Relaxed structures: amorphous Ti33Nb31Al30Ta6 oxide

A learned potential made each cell by melting and quenching, and DFT then relaxed it at 0 K.

A cell of the glass, with its volume free (Al10Nb10O67Ta2Ti11), relaxed in r2SCAN+rVV10:
100
Lattice="10.6212 0 0 0 10.6212 0 0 0 10.6212" pbc="T T T"
O 3.191 2.645 0.076
O 0.517 3.906 0.137
Ti 7.254 10.02 0.147
Al 10.49 2.253 0.184
O 9.923 6.937 0.4
O 6.833 1.052 0.515
O 1.325 1.162 0.703
Nb 7.427 2.936 0.718
O 8.224 4.73 0.652
Nb 0.676 5.655 0.691
Ti 4.222 5.83 0.807
O 6.043 6.38 0.77
O 0.67 9.117 0.907
O 3.732 0.029 1.008
O 5.712 9.09 1.391
O 2.276 6.278 1.506
O 8.745 9.881 1.509
O 9.401 1.945 1.61
O 4.278 4.332 1.673
Ti 1.845 10.15 1.725
Al 3.268 2.928 1.795
O 6.805 2.984 2.403
O 10.557 5.209 2.429
Ti 6.078 7.232 2.418
O 4.377 6.775 2.627
O 2.917 8.927 2.555
Ti 4.911 10.408 2.572
O 1.802 3.262 2.658
Nb 9.5 0.44 2.859
O 4.033 1.729 2.859
O 0.677 0.234 3.074
O 6.442 0.486 3.153
O 7.274 6.214 3.23
Al 2.651 7.208 3.24
O 0.886 7.623 3.679
Ta 0.848 4.331 3.832
Al 6.998 2.078 3.9
O 5.987 8.508 4.111
O 9.184 9.444 4.057
O 8.705 1.563 4.239
O 2.187 5.503 4.355
O 4.067 10.366 4.369
Ti 4.009 1.565 4.691
O 7.546 3.691 4.736
Al 8.058 5.614 4.704
Al 7.629 8.844 4.713
O 9.684 4.802 4.878
O 3.409 7.532 4.937
O 0.471 2.789 4.992
Ta 10.419 8.122 5.03
O 4.555 4.718 5.111
O 8.568 7.369 5.114
Al 4.518 8.835 5.14
O 5.688 2.11 5.156
Ti 9.278 3.031 5.642
O 2.796 2.323 5.693
Al 3.43 5.938 5.813
Ti 5.932 3.981 5.856
O 7.378 10.065 5.908
O 6.942 5.599 6.125
O 0.651 9.441 6.054
O 0.115 6.85 6.459
O 4.759 9.54 6.731
O 10.069 1.385 6.757
Ti 1.336 2.269 6.87
O 8.235 3.028 7.178
O 0.114 3.82 7.237
O 2.322 5.492 7.161
O 4.552 6.507 7.254
O 1.984 0.588 7.518
O 5.281 3.616 7.512
Al 6.271 6.507 7.46
Nb 6.42 9.803 7.483
O 7.044 8.066 7.625
Nb 0.415 5.579 7.809
O 2.541 7.997 7.751
Nb 1.42 9.357 7.844
O 7.141 0.89 8.073
Nb 8.885 1.571 8.265
O 2.372 2.93 8.318
Al 3.203 6.45 8.574
O 9.386 5.812 8.776
O 4.249 1.358 8.923
O 6.724 5.707 8.932
O 0.017 8.765 8.912
Nb 4.459 3.222 9.108
O 0.311 1.509 9.176
O 1.418 6.129 9.409
O 5.769 9.653 9.485
O 2.578 9.927 9.548
Nb 2.317 1.29 9.562
O 8.727 10.332 9.634
O 3.853 5.076 9.651
O 8.859 2.573 9.889
Nb 8.006 6.178 10.123
O 3.826 7.543 10.085
O 5.979 3.352 10.239
Ti 4.251 9.246 10.397
O 7.909 8.087 10.469
Ti 9.768 8.83 10.549

A cell of the glass, with its volume free (Al10Nb10O67Ta2Ti11), relaxed in r2SCAN+rVV10:
100
Lattice="10.7115 0 0 0 10.7115 0 0 0 10.7115" pbc="T T T"
O 8.84 8.492 0.064
Al 6.667 5.23 0.352
Ti 0.297 6.614 0.443
O 1.711 0.42 0.498
O 9.276 0.567 0.563
O 7.017 1.623 0.732
O 9.734 2.928 0.791
O 3.081 3.343 0.967
O 1.039 4.856 1.133
O 9.283 5.545 1.325
O 4.724 0.774 1.524
O 3.3 6.019 1.687
O 0.011 9.785 1.793
O 3.187 9.171 1.888
Ti 10.237 4.162 1.974
O 6.774 5.254 2.123
Al 3.946 2.319 2.184
O 0.415 7.245 2.159
O 5.645 2.964 2.319
Nb 1.873 10.514 2.325
Al 4.828 9.869 2.379
Ti 9.493 0.467 2.615
O 8.612 7.778 2.59
Ti 6.642 1.437 2.678
Ti 2.368 4.654 2.712
O 5.43 8.161 2.657
O 6.617 10.257 2.714
Al 8.258 6.044 2.815
O 2.557 1.509 2.981
O 8.328 1.863 3.034
Nb 3.778 7.246 3.23
O 0.241 1.126 3.334
Al 5.572 4.457 3.297
Ti 10.345 8.425 3.303
O 3.768 3.769 3.403
O 0.892 3.702 3.498
Ti 7.205 8.589 3.639
O 9.466 4.969 3.671
O 1.394 9.33 3.827
O 8.971 9.824 3.778
O 2.034 6.003 3.917
O 4.837 5.984 3.868
O 4.092 10.272 3.981
O 7.433 6.694 4.32
O 5.903 1.391 4.503
Al 1.346 2.156 4.501
Ti 0.261 5.661 4.604
O 6.434 4.124 4.844
O 10.383 7.332 4.808
O 3.483 7.944 5
O 6.231 8.894 5.166
Al 2.72 9.695 5.197
Al 5.367 10.522 5.281
O 1.918 0.674 5.387
Al 7.014 5.634 5.646
Al 6.317 2.592 5.718
O 2.447 3.233 5.767
O 0.056 2.249 5.982
O 0.056 4.962 6.236
O 4.123 9.887 6.433
O 7.912 2.385 6.452
O 5.708 6.394 6.476
O 9.537 10.653 6.518
O 6.544 0.205 6.628
O 1.484 9.357 6.603
O 8.345 5.028 6.674
Ta 4.782 7.98 6.743
Nb 0.66 0.238 6.88
O 5 2.632 6.893
Ta 9.55 3.41 6.913
Nb 3.225 2.838 7.323
Nb 8.027 0.556 7.558
O 0.529 7.269 7.745
O 3.371 7.239 7.76
O 2.097 1.394 7.919
Nb 9.739 6.19 7.942
O 8.299 7.4 8.044
O 5.903 8.567 8.141
O 9.281 1.986 8.479
O 10.07 4.268 8.484
O 2.985 4.076 8.758
Ti 1.97 7.798 8.783
O 8.544 9.959 8.899
O 0.46 10.551 8.864
O 6.929 1.353 9.074
O 2.902 9.348 9.258
Ti 2.454 0.304 9.535
Nb 7.271 8.32 9.476
O 4.091 1.16 9.598
O 9.871 6.275 9.779
O 2.042 6.352 10.04
O 7.585 3.986 10.211
Nb 8.393 2.352 10.268
Ti 5.704 0.69 10.371
O 6.827 6.829 10.4
O 0.707 8.343 10.365
Nb 10.077 9.788 10.376
Nb 3.207 4.823 10.519
O 4.991 4.977 10.504
O 6.155 9.697 10.489

A cell of the glass, with its volume free (Al10Nb10O67Ta2Ti11), relaxed in r2SCAN+rVV10:
100
Lattice="10.7334 0 0 0 10.7334 0 0 0 10.7334" pbc="T T T"
O 1.274 4.025 0.014
O 2.335 0.544 0.373
O 6.676 5.085 0.417
O 10.499 1.64 0.511
Ti 5.444 3.726 0.523
Nb 10.401 3.443 0.556
O 9.702 6.331 0.566
O 6.449 2.22 0.663
Nb 7.785 6.635 0.67
Nb 0.313 7.726 0.715
Ti 3.898 10.586 0.715
O 8.136 10.644 0.675
Nb 4.194 7.342 0.847
O 5.998 7.601 0.813
O 0.076 9.556 0.765
O 3.575 4.05 1.052
Al 0.838 0.396 1.312
O 2.033 7.282 1.487
O 8.329 8.172 1.877
O 4.074 9.116 2.042
O 4.444 0.971 2.149
O 10.295 3.86 2.447
O 4.172 6.263 2.395
Ti 8.354 10.003 2.359
O 5.456 3.638 2.49
O 8.325 5.614 2.665
O 1.081 1.774 2.76
O 1.754 10.106 2.837
Ti 3.727 4.494 2.854
O 10.663 7.334 2.882
O 6.84 0.009 2.972
O 9.908 0.056 3.024
Nb 5.948 1.722 2.963
O 7.866 2.499 3.035
O 1.792 5.05 3.189
Al 1.584 6.793 3.154
Ti 8.914 7.217 3.614
Ta 8.558 4.029 3.753
Ta 3.387 9.307 3.829
Nb 1.03 3.297 3.884
O 2.993 3.065 4.007
Ti 0.651 0.191 4.053
O 6.817 7.061 4.07
O 2.466 7.776 4.292
O 8.326 9.008 4.297
O 4.459 4.933 4.61
O 5.453 1.725 4.704
O 5.01 8.891 4.708
O 10.027 3.603 4.923
Al 5.993 5.703 4.864
O 3.199 0.09 4.995
O 7.224 4.479 4.959
O 0.758 1.697 5.226
O 9.372 6.656 5.206
Nb 6.802 8.567 5.325
O 0.586 9.659 5.418
Al 3.434 3.862 5.662
O 1.697 4.193 5.809
O 6.517 10.421 6.123
Ti 4.496 0.838 6.155
O 5.763 6.717 6.301
O 9.264 0.398 6.523
Ti 10.297 2.053 6.645
O 3.668 2.377 6.701
O 8.368 2.652 6.788
O 7.787 8.054 6.911
Al 9.496 7.043 6.952
O 4.28 4.678 7.111
O 0.468 6.429 7.142
Nb 7.55 0.836 7.318
Al 0.939 4.718 7.293
Nb 0.409 9.861 7.261
O 5.878 1.807 7.396
O 4.194 10.373 7.559
O 8.738 5.619 7.732
O 3.438 7.17 7.721
O 0.547 0.925 7.814
O 10.471 3.524 7.766
Ti 5.01 6.213 7.838
O 9.923 8.617 7.828
Al 4.954 3.222 7.954
O 1.897 8.925 7.967
Nb 8.306 3.954 8.305
O 6.439 4.356 8.344
Al 1.726 6.962 8.282
Ti 3.856 8.923 8.491
O 2.054 5.126 8.592
O 5.565 8.008 8.571
Al 7.265 8.483 8.555
O 7.426 10.215 8.728
O 7.845 1.874 9.052
O 4.307 3.385 9.597
O 1.004 7.378 9.817
O 7.94 7.44 9.76
O 9.022 3.98 10.093
Al 2.902 4.497 10.077
O 3.965 6.049 10.2
O 5.283 0.158 10.291
Ti 7.015 0.757 10.317
O 3.57 8.875 10.321

A cell of the glass, with its volume free (Al9Nb11O68Ta2Ti11), relaxed in r2SCAN+rVV10:
101
Lattice="10.6618 0 0 0 10.6618 0 0 0 10.6618" pbc="T T T"
O 4.485 2.751 0.05
O 3.791 0.063 0.075
O 0.368 3.865 0.121
Nb 9.192 3.812 0.175
O 2.565 8.507 0.222
Al 1.913 3.102 0.296
O 2.832 4.623 0.42
Ti 2.584 6.414 0.522
O 7.414 3.081 0.789
O 5.563 4.909 0.751
Al 2.227 0.086 0.914
O 7.71 9.84 0.854
Ti 5.747 6.659 1.09
O 1.749 1.733 1.429
O 5.257 8.724 1.461
Nb 5.762 3.089 1.623
O 5.76 1.057 1.686
O 9.206 4.943 1.666
Al 9.305 9.255 1.726
O 1.372 6.792 1.845
O 9.627 7.552 2.143
O 3.903 6.608 2.169
O 10.366 10.615 2.196
Nb 6.428 10.145 2.322
O 2.475 9.946 2.468
O 6.831 6.567 2.589
Ti 0.259 1.615 2.683
O 4.181 3.914 2.671
Nb 0.053 5.666 2.687
O 0.465 3.634 2.817
Nb 3.613 8.536 2.76
O 8.025 9.142 3.145
O 9.126 2.097 3.158
O 6.441 3.052 3.388
Ti 8.261 7.263 3.425
Ti 3.606 5.192 3.711
O 5.062 9.543 3.688
O 1.729 5.335 3.841
O 6.772 0.558 4.04
O 9.693 6.119 4.134
O 1.238 1.727 4.249
Nb 7.888 2.339 4.447
O 3.168 7.937 4.383
Al 1.322 3.617 4.461
O 4.871 6.09 4.792
O 3.918 1.096 5.052
O 3.059 3.756 5.085
O 7.529 7.249 5.186
O 8.004 4.05 5.315
Al 2.19 0.789 5.407
Nb 5.466 10.612 5.387
O 10.632 3.776 5.594
O 1.54 9.964 5.838
O 8.464 1.348 5.949
Ti 6.554 5.44 5.9
O 5.452 4.067 6.149
O 4.454 9.23 6.129
Nb 4.061 7.394 6.18
Ti 4.146 2.798 6.274
O 2.381 6.5 6.266
O 9.545 9.015 6.334
O 5.828 1.564 6.465
Ti 7.965 8.369 6.597
O 6.92 9.928 6.576
O 2.3 1.929 6.772
Nb 9.545 4.214 7.009
O 5.702 6.853 6.973
Al 0.38 9.645 7.024
O 7.899 5.495 7.223
O 10.617 5.775 7.445
Nb 7.468 1.178 7.673
O 8.128 2.817 7.98
Ta 1.59 6.503 8.006
O 0.149 0.499 8.053
Al 1.166 1.996 8.083
O 3.375 7.872 8.119
O 4.223 3.054 8.166
O 10.604 3.216 8.155
O 0.82 8.439 8.257
O 8.068 7.745 8.36
O 3.748 10.46 8.35
O 2.862 5.242 8.606
O 8.337 10.465 8.837
O 5.914 5.101 8.911
Al 7.445 6.055 8.907
O 6.056 1.211 9.021
Nb 4.218 1.41 9.26
O 2.185 2.105 9.511
O 8.737 5.003 9.533
O 5.884 9.133 9.456
Ti 4.415 4.594 9.583
Ta 4.025 8.936 9.587
Ti 9.98 0.257 9.775
Ti 7.632 8.826 9.862
O 1.126 6.72 9.965
Al 0.789 8.509 10.076
O 4.329 6.864 10.312
O 1.011 10.311 10.381
O 7.136 7.08 10.501
O 9.713 8.955 10.528
O 9.6 1.734 10.588

A cell of the glass, with its volume free (Al10Nb10O67Ta2Ti11), relaxed in r2SCAN+rVV10:
100
Lattice="10.9159 0 0 0 10.9159 0 0 0 10.9159" pbc="T T T"
O 6.654 0.237 0.459
O 8.079 7.073 0.636
O 0.874 4.753 0.814
Ta 2.551 5.614 0.827
O 3.364 10.562 0.826
O 2.127 7.626 0.892
O 8.948 9.942 0.94
O 5.196 2.281 1.03
O 3.031 3.611 0.958
Ti 1.32 2.959 1.36
O 8.838 1.822 1.478
O 4.261 5.461 1.827
Ti 8.398 8.352 1.892
Al 6.005 10.432 2.004
O 6.733 8.872 2.062
O 10.292 7.811 2.212
Nb 4.639 3.498 2.266
O 2.069 1.549 2.435
Al 3.001 10.914 2.543
O 6.686 3.643 2.59
O 1.948 6.112 2.818
Nb 1.076 7.85 2.783
O 1.878 9.557 2.866
O 4.58 10.198 3.017
O 6.817 0.669 3.08
Nb 7.87 2.137 3.056
O 7.758 6.513 3.423
O 4.413 2.032 3.495
O 0.34 3.044 3.531
O 2.864 3.902 3.497
O 4.242 7.574 3.596
Nb 3.641 5.926 3.929
O 8.613 9.123 4.043
O 8.632 3.785 4.101
O 5.202 4.798 4.108
Ti 7.13 4.979 4.096
Nb 2.161 2.333 4.338
O 9.073 1.313 4.422
O 0.106 10.629 4.447
O 2.702 0.449 4.509
Al 4.676 9.17 4.504
O 0.962 7.915 4.662
Ti 7.696 7.725 4.928
Al 9.377 10.481 4.878
Ti 1.58 9.855 4.984
Nb 10.174 2.934 5.122
O 6.138 8.388 5.102
Ti 4.984 1.554 5.185
O 6.67 2.346 5.18
O 3.222 8.869 5.464
O 2.792 6.092 5.563
O 5.152 10.715 5.557
O 0.86 2.232 5.813
O 3.477 2.668 5.832
O 7.081 5.708 5.814
O 10.308 4.636 5.945
Ti 2.146 7.584 6.511
O 8.473 7.978 6.576
O 9.348 10.405 6.654
O 1.165 9.358 6.779
Al 7.195 2.037 6.881
O 9.062 2.178 6.99
O 5.284 1.822 7.177
O 7.102 0.292 7.393
O 4.681 4.918 7.446
Al 6.449 5.229 7.402
O 0.784 6.67 7.51
O 3.25 0.022 7.554
Ti 10.494 5.397 7.571
Nb 5.098 10.676 7.703
Ta 3.924 3.216 7.822
O 7.17 3.647 7.785
O 3.44 7.578 7.781
Nb 7.964 9.324 7.782
Al 9.711 0.753 7.922
O 6.069 8.987 7.868
Al 1.678 10.424 8.089
O 0.546 0.856 8.2
O 8.809 5.599 8.303
O 2.173 3.122 8.386
O 10.622 3.911 8.717
O 6.298 6.259 8.912
Al 0.702 2.421 9.129
Ti 4.43 6.877 9.077
O 8.885 10.596 9.142
Nb 8.612 3.511 9.176
O 8.397 8.123 9.188
O 5.111 0.279 9.432
O 4.738 2.902 9.43
O 9.716 1.904 9.632
O 1.82 9.538 9.57
O 7.356 2.069 9.875
Ti 7.943 6.521 9.861
O 3.25 5.798 9.992
O 4.457 8.242 10.214
Al 5.661 1.681 10.36
O 8.266 4.614 10.542
O 1.029 2.086 10.834
Nb 8.488 0.548 10.883
Ti 2.931 9.098 10.855

A cell of the glass, with its volume free (Al10Nb10O65Ta2Ti10), relaxed in r2SCAN+rVV10:
97
Lattice="10.4749 0 0 0 10.4749 0 0 0 10.4749" pbc="T T T"
Nb 7.86 10.102 0.044
O 8.403 4.074 0.078
O 5.109 1.995 0.338
Nb 7.31 5.967 0.341
O 3.666 4.602 0.501
O 1.755 8.937 0.498
O 2.742 0.727 0.744
Ti 10.042 4.753 0.843
O 3.531 7.5 0.971
O 0.286 0.997 1.36
Al 4.176 5.944 1.459
Nb 3.409 9.354 1.549
O 0.407 6.14 1.786
O 5.943 6.088 1.809
O 7.253 9.901 1.753
O 6.828 2.758 1.901
O 8.416 5.669 1.998
Al 5.19 1.98 2.152
O 9.804 3.348 2.295
O 4.676 0.342 2.585
Al 0.686 2.166 2.583
O 2.096 3.081 2.731
O 9.868 9.109 2.737
O 3.23 5.766 2.97
Ta 9.806 7.092 3.006
O 7.939 7.76 3.02
O 2.12 9.757 3.021
Ti 8.243 2.938 3.207
O 4.332 8.379 3.264
Al 8.051 9.618 3.347
O 8.195 1.161 3.55
O 4.881 2.946 3.604
Ti 7.109 6.117 3.624
Al 2.43 4.379 3.75
Al 4.948 9.855 4.042
O 0.416 1.188 4.052
O 7.175 4.262 4.069
Al 4.058 6.859 4.073
Nb 0.638 9.839 4.144
O 0.749 7.674 4.227
O 5.398 5.776 4.286
O 9.196 5.909 4.415
O 6.59 9.535 4.474
O 1.138 5.122 4.711
O 9.188 3.11 5.02
O 9.007 9.731 5.008
Nb 5.466 3.824 5.147
O 3.371 4.1 5.25
O 7.208 7.114 5.298
Al 1.536 6.706 5.45
Ti 8.461 1.113 5.539
O 4.136 10.208 5.534
O 3.269 6.917 5.62
O 6.757 2.32 5.669
Nb 9.94 4.637 5.886
O 1.401 9.56 5.894
Nb 7.275 8.62 6.279
O 7.229 0.147 6.706
O 4.643 2.707 6.654
O 5.468 5.278 6.709
O 9.658 1.225 6.771
O 2.149 1.499 6.767
O 0.545 6.41 6.822
Ti 2.902 3.333 6.905
O 0.838 3.595 6.974
Ta 2.908 10.094 6.96
Ti 5.961 1.418 7.223
O 8.946 5.164 7.282
Ti 4.321 6.445 7.35
O 5.796 8.147 7.368
Al 0.566 1.914 7.494
O 8.673 8.105 7.519
O 3.098 8.335 7.722
O 3.13 4.973 7.83
O 4.511 0.509 7.991
Nb 9.979 7.042 8.322
O 6.641 2.449 8.504
O 0.724 8.299 8.73
O 2.292 10.467 8.889
O 3.022 2.715 8.953
O 0.288 1.504 9.151
O 4.453 7.01 9.166
Al 5.571 8.493 9.222
O 6.648 9.952 9.15
O 1.814 6.229 9.577
Ti 2.562 7.83 9.565
Ti 3.7 1.081 9.7
Ti 2.504 4.441 9.696
O 6.159 4.774 9.983
O 9.315 6.268 9.99
O 6.935 7.671 10.158
O 9.603 9.515 10.223
Nb 0.742 0.134 10.304
Nb 6.886 2.914 10.307
O 4.407 9.534 10.29
O 8.135 1.458 10.43
O 0.864 3.948 10.444
